Relaxed point defects in ZrHf3Sc4Fe16 (P-43m)

Each is one defect in a periodic cell, named by the atoms that it adds and removes. Nearby atoms may have rearranged, and its site needn't be the most stable one. Unless it was free, the lattice is the bulk crystal's, which may come from another functional.

One Sc vacancy (Fe32Hf6Sc7Zr2, net moment 58 μB), relaxed in r2SCAN:
47
Lattice="-7.0415 -7.0415 0 0 7.0415 7.0415 -7.0415 0 -7.0415" pbc="T T T"
Zr -13.953 -6.912 -6.912
Hf -10.662 -3.621 -6.942
Sc -8.801 -1.759 -5.302
Fe -9.667 -4.385 -4.385
Fe -11.426 -2.625 -4.385
Fe -6.174 -0.915 -4.366
Fe -7.956 0.867 -4.366
Hf -10.662 -6.942 -3.621
Hf -13.984 -3.621 -3.621
Hf -7.045 -3.522 -3.522
Fe -11.426 -4.385 -2.625
Fe -9.683 -2.642 -2.642
Fe -7.93 -0.889 -2.647
Fe -6.174 0.867 -2.638
Sc -8.801 -5.302 -1.759
Sc -12.344 -1.759 -1.759
Sc -5.26 -1.762 -1.762
Sc -8.804 1.781 -1.762
Fe -6.174 -4.366 -0.915
Fe -7.93 -2.647 -0.889
Fe -9.688 -0.889 -0.889
Fe -2.645 -0.885 -0.885
Fe -11.408 0.867 -0.915
Fe -4.393 0.884 -0.886
Fe -6.158 2.649 -0.886
Fe -7.927 4.397 -0.885
Zr -7.042 0 0
Hf -3.522 3.519 -0.003
Fe -7.956 -4.366 0.867
Fe -6.174 -2.638 0.867
Fe -11.408 -0.915 0.867
Fe -4.393 -0.886 0.884
Fe -9.68 0.867 0.867
Fe -2.65 0.885 0.885
Fe -7.928 2.649 0.884
Fe -6.156 4.392 0.885
Sc -8.804 -1.762 1.781
Sc -5.28 1.761 1.761
Fe -6.158 -0.886 2.649
Fe -7.928 0.884 2.649
Fe -2.643 2.642 2.642
Fe -4.399 4.398 2.642
Hf -3.522 -0.003 3.519
Fe -7.927 -0.885 4.397
Fe -6.156 0.885 4.392
Fe -4.399 2.642 4.398
Fe -2.638 4.403 4.403

One Hf vacancy (Fe32Hf5Sc8Zr2, net moment 59.1 μB), relaxed in r2SCAN:
47
Lattice="-7.0415 -7.0415 0 0 7.0415 7.0415 -7.0415 0 -7.0415" pbc="T T T"
Sc -8.8 -1.765 -5.277
Sc -12.466 -5.132 -5.132
Fe -9.687 -4.401 -4.401
Fe -11.386 -2.607 -4.435
Fe -6.155 -0.881 -4.393
Fe -7.96 0.828 -4.426
Hf -7.041 -3.521 -3.521
Hf -10.562 0 -3.491
Fe -11.386 -4.435 -2.607
Fe -9.687 -2.641 -2.641
Fe -7.928 -0.881 -2.648
Fe -6.123 0.828 -2.616
Sc -12.466 -1.91 -1.91
Sc -8.659 1.91 -1.91
Sc -8.8 -5.277 -1.765
Sc -5.283 -1.765 -1.765
Fe -6.155 -4.393 -0.881
Fe -7.928 -2.648 -0.881
Fe -9.696 -0.88 -0.88
Fe -2.657 -0.875 -0.875
Fe -11.428 0.88 -0.88
Fe -4.384 0.875 -0.875
Fe -6.123 2.616 -0.828
Fe -7.96 4.426 -0.828
Hf -10.562 -3.491 0
Zr -14.052 0 0
Zr -7.072 0 0
Hf -10.562 3.491 0
Fe -7.96 -4.426 0.828
Fe -6.123 -2.616 0.828
Fe -11.428 -0.88 0.88
Fe -4.384 -0.875 0.875
Fe -9.696 0.88 0.88
Fe -2.657 0.875 0.875
Fe -7.928 2.648 0.881
Fe -6.155 4.393 0.881
Sc -5.283 1.765 1.765
Sc -8.659 -1.91 1.91
Fe -6.123 -0.828 2.616
Fe -7.928 0.881 2.648
Fe -2.697 2.607 2.607
Fe -4.395 4.401 2.641
Hf -10.562 0 3.491
Fe -7.96 -0.828 4.426
Fe -6.155 0.881 4.393
Fe -4.395 2.641 4.401
Fe -2.697 4.435 4.435

One Zr vacancy (Fe32Hf6Sc8Zr, net moment 59.2 μB), relaxed in r2SCAN:
47
Lattice="-7.0415 -7.0415 0 0 7.0415 7.0415 -7.0415 0 -7.0415" pbc="T T T"
Hf -10.562 -3.521 -7.012
Sc -12.466 -5.425 -5.425
Sc -8.658 -1.617 -5.425
Fe -9.688 -4.395 -4.395
Fe -11.436 -2.647 -4.395
Fe -6.126 -0.916 -4.343
Fe -7.957 0.916 -4.343
Hf -10.562 -7.012 -3.521
Hf -14.054 -3.521 -3.521
Hf -7.071 -3.521 -3.521
Hf -10.562 -0.029 -3.521
Fe -7.928 -0.887 -2.655
Fe -6.155 0.887 -2.655
Fe -11.436 -4.395 -2.647
Fe -9.688 -2.647 -2.647
Sc -5.281 -1.76 -1.76
Sc -8.802 1.76 -1.76
Sc -8.658 -5.425 -1.617
Sc -12.466 -1.617 -1.617
Fe -6.126 -4.343 -0.916
Fe -7.928 -2.655 -0.887
Fe -9.697 -0.887 -0.887
Fe -2.698 -0.916 -0.916
Fe -11.385 0.916 -0.916
Fe -4.386 0.887 -0.887
Fe -6.155 2.655 -0.887
Fe -7.957 4.343 -0.916
Hf -10.562 -3.521 -0.029
Zr -7.041 0 0
Fe -7.957 -4.343 0.916
Fe -6.155 -2.655 0.887
Fe -11.385 -0.916 0.916
Fe -4.386 -0.887 0.887
Fe -9.697 0.887 0.887
Fe -2.698 0.916 0.916
Fe -7.928 2.655 0.887
Fe -6.126 4.343 0.916
Sc -8.802 -1.76 1.76
Sc -5.281 1.76 1.76
Fe -2.649 2.649 2.649
Fe -4.392 4.392 2.649
Fe -6.155 -0.887 2.655
Fe -7.928 0.887 2.655
Fe -7.957 -0.916 4.343
Fe -6.126 0.916 4.343
Fe -4.392 2.649 4.392
Fe -2.649 4.392 4.392

One Fe vacancy (Fe31Hf6Sc8Zr2, net moment 54.3 μB), relaxed in r2SCAN:
47
Lattice="-7.0415 -7.0415 0 0 7.0415 7.0415 -7.0415 0 -7.0415" pbc="T T T"
Zr -14.072 -7.03 -7.038
Hf -10.555 -3.513 -7.033
Sc -12.301 -5.26 -5.291
Sc -8.789 -1.747 -5.266
Fe -9.685 -4.402 -4.397
Fe -11.444 -2.643 -4.397
Fe -6.14 -0.867 -4.367
Fe -7.909 0.901 -4.367
Hf -7.031 -3.52 -3.512
Fe -11.461 -4.42 -2.653
Fe -9.687 -2.645 -2.646
Fe -7.919 -0.877 -2.634
Sc -8.804 -5.287 -1.77
Sc -12.329 -1.762 -1.77
Sc -5.258 -1.781 -1.743
Sc -8.822 1.783 -1.743
Fe -6.151 -4.39 -0.881
Fe -7.923 -2.655 -0.889
Fe -9.696 -0.881 -0.889
Fe -2.649 -0.88 -0.886
Fe -11.432 0.89 -0.881
Fe -4.405 0.873 -0.903
Fe -6.169 2.636 -0.903
Fe -7.922 4.393 -0.886
Zr -7.062 -0.021 0.024
Hf -3.536 3.506 -0.016
Fe -7.92 -4.397 0.884
Fe -6.158 -2.649 0.881
Fe -11.439 -0.878 0.884
Fe -4.391 -0.881 0.883
Fe -9.691 0.883 0.881
Fe -2.651 0.885 0.882
Fe -7.922 2.65 0.883
Fe -6.157 4.39 0.882
Sc -8.815 -1.773 1.745
Sc -5.288 1.754 1.758
Fe -6.162 -0.884 2.645
Fe -7.926 0.879 2.645
Fe -2.644 2.637 2.647
Fe -4.404 4.398 2.647
Hf -7.065 -3.479 3.499
Hf -10.521 -0.023 3.499
Hf -3.52 0.01 3.529
Fe -7.926 -0.884 4.386
Fe -6.158 0.884 4.39
Fe -4.398 2.644 4.405
Fe -2.642 4.4 4.398
